Relaxed structures from a DFT study of gaseous Nb(NH2); name: amidoniobium

They can include metastable forms and fragments. An ion may have rearranged or come apart. Learned potentials proposed many of the starting structures.

The neutral form of Nb(NH2) (2 H, 1 N and 1 Nb atoms, quintet), relaxed in ωB97X-D3(BJ):
4
pbc="F F F"
Nb 0.491 -0.825 1.485
N -0.054 0.092 -0.166
H 0.243 -0.156 -1.103
H -0.679 0.89 -0.216

The cation of Nb(NH2) (2 H, 1 N and 1 Nb atoms, charge +1, quartet), relaxed in ωB97X-D3(BJ):
4
pbc="F F F"
Nb 0.481 -0.807 1.46
N -0.05 0.085 -0.155
H 0.276 -0.137 -1.092
H -0.707 0.859 -0.213

The anion of Nb(NH2) (2 H, 1 N and 1 Nb atoms, charge -1, quartet), relaxed in ωB97X-D3(BJ):
4
pbc="F F F"
Nb 0.504 -0.839 1.509
N -0.058 0.098 -0.175
H 0.269 -0.128 -1.109
H -0.715 0.87 -0.226
